Relaxed crystal structures

Zr48Si15As (P1), relaxed in r2SCAN:
{"group": "P1", "cell": {"a": 12.296, "b": 12.293, "c": 10.89, "alpha": 63.7, "beta": 116.24, "gamma": 101.31}, "sites": [["Zr", "1a", 0.5707, 0.0338, 0.1483], ["Zr", "1a", 0.4284, 0.9658, 0.3505], ["Zr", "1a", 0.5332, 0.4295, 0.6808], ["Zr", "1a", 0.4657, 0.5701, 0.8177], ["Zr", "1a", 0.9289, 0.4662, 0.1106], ["Zr", "1a", 0.0702, 0.5339, 0.3875], ["Zr", "1a", 0.9657, 0.07, 0.0762], ["Zr", "1a", 0.033, 0.9298, 0.4215], ["Zr", "1a", 0.2223, 0.1129, 0.0421], ["Zr", "1a", 0.7769, 0.8876, 0.4578], ["Zr", "1a", 0.6113, 0.7774, 0.6529], ["Zr", "1a", 0.3887, 0.2232, 0.8467], ["Zr", "1a", 0.2771, 0.3876, 0.9304], ["Zr", "1a", 0.722, 0.6118, 0.5684], ["Zr", "1a", 0.8876, 0.7227, 0.8177], ["Zr", "1a", 0.1108, 0.2789, 0.6796], ["Zr", "1a", 0.6666, 0.1415, 0.9032], ["Zr", "1a", 0.3311, 0.8586, 0.596], ["Zr", "1a", 0.6415, 0.3322, 0.0455], ["Zr", "1a", 0.3576, 0.6676, 0.4531], ["Zr", "1a", 0.8316, 0.3581, 0.8776], ["Zr", "1a", 0.1671, 0.6413, 0.621], ["Zr", "1a", 0.8574, 0.168, 0.2352], ["Zr", "1a", 0.1414, 0.8327, 0.2612], ["Zr", "1a", 0.5696, 0.0335, 0.6472], ["Zr", "1a", 0.4294, 0.9656, 0.8507], ["Zr", "1a", 0.533, 0.4294, 0.1811], ["Zr", "1a", 0.4657, 0.5704, 0.3175], ["Zr", "1a", 0.9288, 0.4663, 0.6103], ["Zr", "1a", 0.0702, 0.5339, 0.8878], ["Zr", "1a", 0.964, 0.0703, 0.5753], ["Zr", "1a", 0.0312, 0.9301, 0.9212], ["Zr", "1a", 0.2218, 0.1121, 0.5384], ["Zr", "1a", 0.7764, 0.8879, 0.9576], ["Zr", "1a", 0.6114, 0.7775, 0.1527], ["Zr", "1a", 0.3871, 0.2226, 0.3453], ["Zr", "1a", 0.2769, 0.3876, 0.4304], ["Zr", "1a", 0.7218, 0.6119, 0.0682], ["Zr", "1a", 0.8874, 0.7224, 0.3179], ["Zr", "1a", 0.1115, 0.2775, 0.1799], ["Zr", "1a", 0.6671, 0.1414, 0.4035], ["Zr", "1a", 0.3328, 0.8568, 0.0982], ["Zr", "1a", 0.6409, 0.332, 0.545], ["Zr", "1a", 0.3573, 0.6681, 0.9532], ["Zr", "1a", 0.8319, 0.3578, 0.3777], ["Zr", "1a", 0.1671, 0.6424, 0.1204], ["Zr", "1a", 0.8573, 0.168, 0.7352], ["Zr", "1a", 0.1407, 0.8306, 0.7612], ["As", "1a", 0.2073, 0.0439, 0.8131], ["Si", "1a", 0.7913, 0.9551, 0.6861], ["Si", "1a", 0.544, 0.7919, 0.8569], ["Si", "1a", 0.4542, 0.2075, 0.6416], ["Si", "1a", 0.2918, 0.455, 0.6492], ["Si", "1a", 0.7073, 0.5447, 0.8494], ["Si", "1a", 0.9544, 0.7079, 0.1037], ["Si", "1a", 0.0442, 0.2918, 0.3942], ["Si", "1a", 0.2071, 0.0447, 0.312], ["Si", "1a", 0.7918, 0.9553, 0.1862], ["Si", "1a", 0.5445, 0.7917, 0.3576], ["Si", "1a", 0.4551, 0.2077, 0.1418], ["Si", "1a", 0.2915, 0.4555, 0.1489], ["Si", "1a", 0.7072, 0.5446, 0.3494], ["Si", "1a", 0.9546, 0.7074, 0.6039], ["Si", "1a", 0.044, 0.2925, 0.8937]]}
